Relaxed crystal structures

KNaZn2P2 (P-3m1), relaxed in r2SCAN:
{"group": "P-3m1", "cell": {"a": 4.035, "c": 9.337}, "sites": [["Na", "1a", 0, 0, 0], ["K", "1b", 0, 0, 0.5], ["Zn", "2d", "1/3", "2/3", 0.7762], ["P", "2d", "1/3", "2/3", 0.2294]]}

KNa2Zn3P3 (P63/mmc), relaxed in r2SCAN:
{"group": "P6_3/mmc", "cell": {"a": 4.025, "c": 27.255}, "sites": [["K", "2a", 0, 0, 0], ["Na", "4e", 0, 0, 0.1715], ["Zn", "2d", "1/3", "2/3", 0.75], ["P", "2c", "1/3", "2/3", 0.25], ["Zn", "4f", "1/3", "2/3", 0.0947], ["P", "4f", "1/3", "2/3", 0.9072]]}

KLiZn2P2 (P-3m1), relaxed in r2SCAN:
{"group": "P-3m1", "cell": {"a": 4.032, "c": 8.376}, "sites": [["Li", "1a", 0, 0, 0], ["K", "1b", 0, 0, 0.5], ["Zn", "2d", "1/3", "2/3", 0.8242], ["P", "2d", "1/3", "2/3", 0.207]]}
